Relaxed structures from a DFT study of the (10-14)[1-210] symmetric tilt grain boundary in AlB2-type TiB2

They can include metastable forms and reference structures, such as a clean host or a free molecule. Learned potentials proposed many of the starting structures, and made any amorphous part.

One form of the boundary (64 B and 32 Ti atoms), relaxed in r2SCAN:
96
Lattice="3.0248 0 0 0 10.9624 0 0 0 25.2355" pbc="T T T"
B 2.269 2.077 0.096
B 0.756 2.909 0.352
Ti 2.269 9.246 0.587
B 0.756 4.576 0.851
B 2.269 5.421 1.084
Ti 0.756 0.785 1.401
B 2.269 7.107 1.588
B 0.756 7.938 1.848
Ti 2.269 3.255 2.158
B 0.756 9.606 2.398
B 2.269 10.453 2.642
Ti 0.756 5.788 2.847
B 2.269 1.142 3.262
B 0.756 1.955 3.56
Ti 2.269 8.321 3.635
B 0.756 3.619 3.979
B 2.269 4.48 4.128
Ti 0.756 10.742 4.402
B 2.269 6.208 4.498
B 0.756 7.042 4.849
Ti 2.269 2.469 5.746
Ti 0.756 5.006 5.746
B 0.756 8.636 5.746
B 2.269 9.528 5.746
B 0.756 7.042 6.643
B 2.269 6.208 6.994
Ti 0.756 10.742 7.091
B 2.269 4.48 7.365
B 0.756 3.619 7.513
B 0.756 1.955 7.933
Ti 2.269 8.321 7.857
B 2.269 1.142 8.231
Ti 0.756 5.788 8.645
B 2.269 10.453 8.85
B 0.756 9.606 9.095
Ti 2.269 3.255 9.335
B 0.756 7.938 9.644
B 2.269 7.107 9.904
Ti 0.756 0.785 10.092
B 2.269 5.421 10.409
B 0.756 4.576 10.641
Ti 2.269 9.246 10.906
B 0.756 2.909 11.14
B 2.269 2.077 11.396
Ti 0.756 6.741 11.681
B 2.269 0.415 11.928
B 0.756 10.547 12.182
Ti 2.269 4.222 12.43
B 0.756 8.886 12.714
B 2.269 8.053 12.97
Ti 0.756 1.716 13.204
B 2.269 6.386 13.469
B 0.756 5.541 13.701
Ti 2.269 10.178 14.019
B 0.756 3.856 14.206
B 2.269 3.025 14.466
Ti 0.756 7.708 14.775
B 2.269 1.357 15.015
B 0.756 0.51 15.26
Ti 2.269 5.174 15.465
B 0.756 9.82 15.879
B 2.269 9.007 16.177
Ti 0.756 2.641 16.253
B 2.269 7.343 16.597
B 0.756 6.483 16.745
Ti 2.269 0.22 17.02
B 0.756 4.754 17.116
B 2.269 3.921 17.467
B 0.756 1.434 18.364
B 2.269 2.327 18.364
Ti 2.269 5.956 18.364
Ti 0.756 8.493 18.364
B 2.269 3.921 19.261
B 0.756 4.754 19.612
Ti 2.269 0.22 19.708
B 0.756 6.483 19.983
B 2.269 7.343 20.131
Ti 0.756 2.641 20.475
B 2.269 9.007 20.55
B 0.756 9.82 20.849
Ti 2.269 5.174 21.263
B 0.756 0.51 21.468
B 2.269 1.357 21.712
Ti 0.756 7.708 21.952
B 2.269 3.025 22.262
B 0.756 3.856 22.522
Ti 2.269 10.178 22.709
B 0.756 5.541 23.027
B 2.269 6.386 23.259
Ti 0.756 1.716 23.523
B 2.269 8.053 23.758
B 0.756 8.886 24.014
Ti 2.269 4.222 24.298
B 0.756 10.547 24.546
B 2.269 0.415 24.8
Ti 0.756 6.741 25.047

One form of the boundary (64 B and 32 Ti atoms), relaxed in r2SCAN:
96
Lattice="3.0248 0 0 0 10.9624 0 0 0 25.2543" pbc="T T T"
B 0 3.793 0.176
B 1.512 4.64 0.412
Ti 0 0 0.668
B 1.512 6.322 0.925
B 0 7.169 1.16
Ti 1.512 2.479 1.465
B 0 8.842 1.684
B 1.512 9.673 1.967
Ti 0 4.98 2.176
B 1.512 0.367 2.512
B 0 1.186 2.783
Ti 1.512 7.544 2.928
B 0 2.832 3.297
B 1.512 3.668 3.498
Ti 0 10.055 3.799
B 1.512 5.351 3.913
B 0 6.211 4.117
Ti 1.512 1.537 4.684
B 0 7.914 4.714
B 1.512 8.741 5.047
Ti 0 4.022 5.303
B 1.512 10.389 5.603
Ti 1.512 6.569 5.738
B 0 0.236 6.038
B 0 1.873 6.982
B 1.512 2.824 6.982
B 1.512 4.611 6.982
B 0 5.452 6.982
Ti 0 9.074 6.982
B 0 0.236 7.926
Ti 1.512 6.569 8.226
B 1.512 10.389 8.36
Ti 0 4.022 8.66
B 1.512 8.741 8.916
B 0 7.914 9.25
Ti 1.512 1.537 9.279
B 0 6.211 9.847
B 1.512 5.351 10.05
Ti 0 10.055 10.164
B 1.512 3.668 10.465
B 0 2.832 10.667
Ti 1.512 7.544 11.036
B 0 1.186 11.18
B 1.512 0.367 11.452
Ti 0 4.98 11.787
B 1.512 9.673 11.997
B 0 8.842 12.279
Ti 1.512 2.479 12.499
B 0 7.169 12.804
B 1.512 6.322 13.039
Ti 0 0 13.295
B 1.512 4.64 13.552
B 0 3.793 13.787
Ti 1.512 8.484 14.092
B 0 2.12 14.312
B 1.512 1.29 14.594
Ti 0 5.983 14.804
B 1.512 10.595 15.139
B 0 9.776 15.41
Ti 1.512 3.418 15.555
B 0 8.13 15.924
B 1.512 7.294 16.125
Ti 0 0.908 16.427
B 1.512 5.612 16.54
B 0 4.752 16.744
B 0 3.048 17.341
Ti 1.512 9.425 17.312
B 1.512 2.222 17.674
Ti 0 6.941 17.93
B 1.512 0.573 18.231
Ti 1.512 4.394 18.365
B 0 10.726 18.665
Ti 0 1.888 19.609
B 0 5.51 19.609
B 1.512 6.351 19.609
B 1.512 8.138 19.609
B 0 9.089 19.609
B 0 10.726 20.553
Ti 1.512 4.394 20.853
B 1.512 0.573 20.987
Ti 0 6.941 21.287
B 1.512 2.222 21.544
B 0 3.048 21.877
Ti 1.512 9.425 21.906
B 0 4.752 22.474
B 1.512 5.612 22.677
Ti 0 0.908 22.791
B 1.512 7.294 23.093
B 0 8.13 23.294
Ti 1.512 3.418 23.663
B 0 9.776 23.808
B 1.512 10.595 24.079
Ti 0 5.983 24.414
B 1.512 1.29 24.624
B 0 2.12 24.906
Ti 1.512 8.484 25.126

One form of the boundary (128 B and 64 Ti atoms), relaxed in r2SCAN:
192
Lattice="6.0496 0 0 3.0248 10.9624 0 0 0 25.3337" pbc="T T T"
Ti 5.297 9.77 0.157
Ti 8.32 9.773 0.163
B 3.783 5.133 0.42
B 6.809 5.132 0.422
B 2.271 5.965 0.676
B 5.296 5.964 0.677
Ti 0.761 1.322 0.919
Ti 3.781 1.321 0.917
B 2.271 7.631 1.196
B 5.297 7.63 1.198
B 3.784 8.463 1.457
B 6.808 8.464 1.457
Ti 2.27 3.824 1.693
Ti 5.297 3.824 1.692
B 3.784 10.13 1.96
B 6.808 10.13 1.959
B 2.27 0.007 2.2
B 5.298 0.007 2.199
Ti 3.784 6.335 2.493
Ti 6.806 6.332 2.492
B 2.271 1.683 2.71
B 5.298 1.682 2.711
B 0.76 2.515 2.966
B 3.784 2.515 2.961
Ti 5.296 8.808 3.274
Ti 8.321 8.817 3.261
B 3.783 4.183 3.485
B 6.808 4.179 3.494
B 2.272 5.03 3.737
B 5.295 5.028 3.744
Ti 0.761 0.375 3.993
Ti 3.785 0.375 3.968
B 2.269 6.697 4.321
B 5.297 6.7 4.335
B 3.787 7.514 4.616
B 6.804 7.512 4.615
Ti 2.284 2.892 4.763
Ti 5.286 2.887 4.773
B 3.785 9.171 5.071
B 6.808 9.171 5.079
B 5.308 10.032 5.258
B 8.31 10.034 5.253
Ti 3.793 5.342 5.477
Ti 6.793 5.344 5.481
B 2.305 0.79 5.726
B 5.267 0.785 5.722
B 0.759 1.599 5.997
B 3.788 1.649 5.983
B 3.79 3.28 6.691
Ti 2.262 7.925 6.687
Ti 5.304 8.024 6.709
B 6.798 3.161 6.884
B 2.269 4.1 6.86
B 5.299 4.093 6.862
B 2.264 5.786 6.918
Ti 3.789 10.475 6.887
Ti 6.804 10.527 6.917
B 0.757 1.535 7.774
B 2.225 0.645 8.141
B 5.336 0.643 8.145
Ti 3.799 5.199 8.288
Ti 6.779 5.223 8.297
B 5.288 9.9 8.495
B 8.326 9.902 8.495
B 3.781 9.011 8.631
B 6.807 9.032 8.63
Ti 2.254 2.79 8.997
Ti 5.292 2.778 8.98
B 3.788 7.387 9.172
B 6.795 7.396 9.162
B 2.266 6.569 9.429
B 5.29 6.576 9.441
Ti 0.756 0.236 9.79
Ti 3.782 0.254 9.762
B 2.266 4.903 10.026
B 5.289 4.904 10.027
B 3.778 4.057 10.269
B 6.801 4.056 10.271
Ti 5.292 8.677 10.491
Ti 8.317 8.683 10.495
B 0.752 2.382 10.778
B 3.778 2.38 10.763
B 2.265 1.558 11.046
B 5.291 1.557 11.048
Ti 3.778 6.199 11.278
Ti 6.803 6.2 11.274
B 5.29 10.841 11.55
B 8.317 10.84 11.55
B 3.779 9.994 11.795
B 6.804 9.996 11.785
Ti 2.268 3.691 12.058
Ti 5.287 3.689 12.06
B 3.778 8.331 12.302
B 6.804 8.332 12.3
B 2.265 7.498 12.56
B 5.291 7.497 12.56
Ti 0.754 1.19 12.83
Ti 3.778 1.192 12.824
B 2.266 5.83 13.089
B 5.291 5.83 13.087
B 3.778 4.998 13.343
B 6.803 4.997 13.343
Ti 5.293 9.641 13.584
Ti 8.313 9.641 13.586
B 3.778 3.332 13.865
B 6.804 3.332 13.863
B 2.266 2.499 14.124
B 5.29 2.5 14.124
Ti 3.777 7.139 14.359
Ti 6.804 7.139 14.36
B 2.266 0.832 14.626
B 5.29 0.833 14.627
B 3.777 10.955 14.866
B 6.804 10.955 14.867
Ti 2.268 4.631 15.159
Ti 5.291 4.627 15.16
B 3.777 9.28 15.378
B 6.803 9.279 15.377
B 5.29 8.447 15.628
B 8.314 8.447 15.633
Ti 0.754 2.145 15.928
Ti 3.778 2.154 15.941
B 2.266 6.784 16.161
B 5.291 6.779 16.152
B 3.779 5.934 16.411
B 6.802 5.932 16.404
Ti 5.289 10.588 16.635
Ti 8.314 10.587 16.659
B 3.778 4.263 17.001
B 6.805 4.265 16.988
B 5.288 3.448 17.282
B 2.27 3.451 17.282
Ti 3.789 8.076 17.44
Ti 6.791 8.071 17.43
B 2.266 1.792 17.746
B 5.29 1.791 17.738
B 0.764 0.929 17.92
B 3.767 0.93 17.925
Ti 2.282 5.618 18.147
Ti 5.281 5.621 18.144
B 3.807 10.177 18.389
B 6.769 10.172 18.393
B 5.286 9.314 18.65
B 8.315 9.363 18.664
Ti 3.77 2.938 19.376
Ti 6.812 3.037 19.354
B 5.284 7.682 19.358
B 3.776 6.869 19.529
B 6.805 6.862 19.527
Ti 2.27 0.435 19.584
Ti 5.285 0.488 19.554
B 6.81 5.176 19.584
B 2.277 7.801 19.55
B 8.317 9.427 20.441
B 3.739 10.319 20.812
B 6.849 10.318 20.808
Ti 2.296 5.739 20.964
Ti 5.275 5.763 20.955
B 0.749 1.06 21.161
B 3.787 1.062 21.162
B 2.268 1.931 21.297
B 5.293 1.951 21.298
Ti 3.782 8.184 21.647
Ti 6.821 8.172 21.663
B 2.279 3.566 21.829
B 5.286 3.575 21.839
B 3.784 4.386 22.108
B 6.808 4.393 22.096
Ti 5.292 10.708 22.429
Ti 8.319 10.726 22.457
B 3.785 6.058 22.694
B 6.808 6.06 22.693
B 2.273 6.906 22.938
B 5.297 6.906 22.936
Ti 0.757 2.28 23.162
Ti 3.782 2.286 23.158
B 5.297 8.582 23.429
B 8.322 8.581 23.445
B 3.784 9.405 23.715
B 6.809 9.405 23.713
Ti 2.271 4.762 23.94
Ti 5.297 4.763 23.944
B 0.758 0.123 24.217
B 3.784 0.122 24.217
B 2.271 0.966 24.452
B 5.295 0.969 24.462
Ti 3.787 7.273 24.727
Ti 6.806 7.271 24.725
B 2.271 2.63 24.967
B 5.296 2.631 24.968
B 3.783 3.465 25.227
B 6.809 3.465 25.227

The cleaved cell (64 B and 32 Ti atoms, net moment 3.2 μB), relaxed in r2SCAN:
96
Lattice="3.0248 0 0 0 10.9624 0 0 0 38.2355" pbc="T T F"
Ti 0.757 4.889 6.936
B 2.269 9.517 7.282
B 0.757 8.724 7.388
Ti 2.269 2.39 7.638
B 0.757 7.023 7.799
B 2.269 6.194 8.036
Ti 0.757 10.764 8.367
B 2.269 4.512 8.601
B 0.757 3.654 8.852
Ti 2.269 8.274 9.158
B 0.757 1.97 9.351
B 2.269 1.14 9.618
Ti 0.757 5.797 9.894
B 2.269 10.439 10.164
B 0.757 9.605 10.423
Ti 2.269 3.292 10.654
B 0.757 7.938 10.939
B 2.269 7.102 11.188
Ti 0.757 0.792 11.436
B 2.269 5.432 11.696
B 0.757 4.597 11.946
Ti 2.269 9.246 12.227
B 0.757 2.927 12.463
B 2.269 2.093 12.721
Ti 0.757 6.746 12.986
B 2.269 0.424 13.248
B 0.757 10.554 13.506
Ti 2.269 4.24 13.743
B 0.757 8.89 14.029
B 2.269 8.058 14.283
Ti 0.757 1.724 14.524
B 2.269 6.391 14.777
B 0.757 5.548 15.013
Ti 2.269 10.18 15.334
B 0.757 3.864 15.518
B 2.269 3.033 15.781
Ti 0.757 7.711 16.087
B 2.269 1.362 16.33
B 0.757 0.515 16.576
Ti 2.269 5.18 16.777
B 0.757 9.824 17.195
B 2.269 9.011 17.493
Ti 0.757 2.644 17.568
B 2.269 7.345 17.908
B 0.757 6.486 18.058
Ti 2.269 0.225 18.335
B 0.757 4.756 18.431
B 2.269 3.923 18.78
B 0.757 1.435 19.677
B 2.269 2.329 19.678
Ti 2.269 5.959 19.676
Ti 0.757 8.492 19.665
B 2.269 3.922 20.575
B 0.757 4.756 20.923
Ti 2.269 0.223 21.021
B 0.757 6.485 21.296
B 2.269 7.344 21.446
Ti 0.757 2.643 21.789
B 2.269 9.009 21.862
B 0.757 9.821 22.162
Ti 2.269 5.176 22.577
B 0.757 0.51 22.779
B 2.269 1.357 23.026
Ti 0.757 7.704 23.268
B 2.269 3.027 23.574
B 0.757 3.856 23.835
Ti 2.269 10.176 24.021
B 0.757 5.543 24.341
B 2.269 6.386 24.575
Ti 0.757 1.717 24.836
B 2.269 8.054 25.069
B 0.757 8.885 25.328
Ti 2.269 4.227 25.611
B 0.757 10.546 25.852
B 2.269 0.414 26.107
Ti 0.757 6.743 26.365
B 2.269 2.081 26.64
B 0.757 2.914 26.901
Ti 2.269 9.243 27.134
B 0.757 4.587 27.407
B 2.269 5.423 27.651
Ti 0.757 0.776 27.92
B 2.269 7.096 28.163
B 0.757 7.929 28.416
Ti 2.269 3.277 28.713
B 0.757 9.599 28.949
B 2.269 10.442 29.216
Ti 0.757 5.755 29.448
B 2.269 1.167 29.772
B 0.757 1.989 30.006
Ti 2.269 8.27 30.213
B 0.757 3.669 30.459
B 2.269 4.51 30.708
Ti 0.757 10.821 30.893
B 2.269 6.221 31.168
B 0.757 7.023 31.3

The cleaved cell (64 B and 32 Ti atoms, net moment 3.2 μB), relaxed in r2SCAN:
96
Lattice="3.0248 0 0 0 10.9624 0 0 0 38.2355" pbc="T T F"
B 0.757 7.031 6.935
B 2.269 6.23 7.067
Ti 0.757 10.829 7.341
B 2.269 4.517 7.527
B 0.757 3.677 7.776
Ti 2.269 8.278 8.023
B 0.757 1.997 8.229
B 2.269 1.175 8.463
Ti 0.757 5.763 8.787
B 2.269 10.45 9.019
B 0.757 9.607 9.286
Ti 2.269 3.285 9.522
B 0.757 7.936 9.819
B 2.269 7.103 10.072
Ti 0.757 0.783 10.315
B 2.269 5.431 10.584
B 0.757 4.594 10.828
Ti 2.269 9.25 11.101
B 0.757 2.92 11.334
B 2.269 2.088 11.595
Ti 0.757 6.75 11.869
B 2.269 0.42 12.127
B 0.757 10.552 12.383
Ti 2.269 4.233 12.624
B 0.757 8.891 12.907
B 2.269 8.06 13.166
Ti 0.757 1.723 13.398
B 2.269 6.391 13.66
B 0.757 5.549 13.894
Ti 2.269 10.181 14.214
B 0.757 3.861 14.399
B 2.269 3.031 14.66
Ti 0.757 7.708 14.967
B 2.269 1.361 15.208
B 0.757 0.514 15.455
Ti 2.269 5.18 15.658
B 0.757 9.824 16.072
Ti 0.757 2.646 16.445
B 2.269 9.012 16.373
B 2.269 7.346 16.789
B 0.757 6.488 16.939
Ti 2.269 0.226 17.213
B 0.757 4.758 17.312
B 2.269 3.924 17.659
B 0.757 1.436 18.556
B 2.269 2.329 18.556
Ti 2.269 5.959 18.559
Ti 0.757 8.492 18.569
B 2.269 3.922 19.454
B 0.757 4.755 19.804
Ti 2.269 0.222 19.899
B 0.757 6.484 20.177
B 2.269 7.343 20.327
Ti 0.757 2.642 20.666
B 2.269 9.008 20.742
B 0.757 9.821 21.04
Ti 2.269 5.177 21.458
B 0.757 0.512 21.659
B 2.269 1.359 21.905
Ti 0.757 7.707 22.148
B 2.269 3.029 22.454
B 0.757 3.86 22.716
Ti 2.269 10.176 22.901
B 0.757 5.544 23.222
B 2.269 6.387 23.458
Ti 0.757 1.719 23.711
B 2.269 8.053 23.953
B 0.757 8.885 24.206
Ti 2.269 4.234 24.493
B 0.757 10.549 24.73
B 2.269 0.418 24.987
Ti 0.757 6.74 25.249
B 2.269 2.087 25.515
B 0.757 2.921 25.773
Ti 2.269 9.24 26.009
B 0.757 4.59 26.289
B 2.269 5.425 26.539
Ti 0.757 0.785 26.8
B 2.269 7.096 27.048
B 0.757 7.931 27.297
Ti 2.269 3.285 27.582
B 0.757 9.598 27.813
B 2.269 10.432 28.072
Ti 0.757 5.789 28.342
B 2.269 1.133 28.618
B 0.757 1.963 28.885
Ti 2.269 8.266 29.079
B 0.757 3.647 29.384
B 2.269 4.504 29.634
Ti 0.757 10.757 29.87
B 2.269 6.186 30.201
B 0.757 7.016 30.437
Ti 2.269 2.382 30.597
B 0.757 8.717 30.848
B 2.269 9.51 30.954
Ti 0.757 4.881 31.3
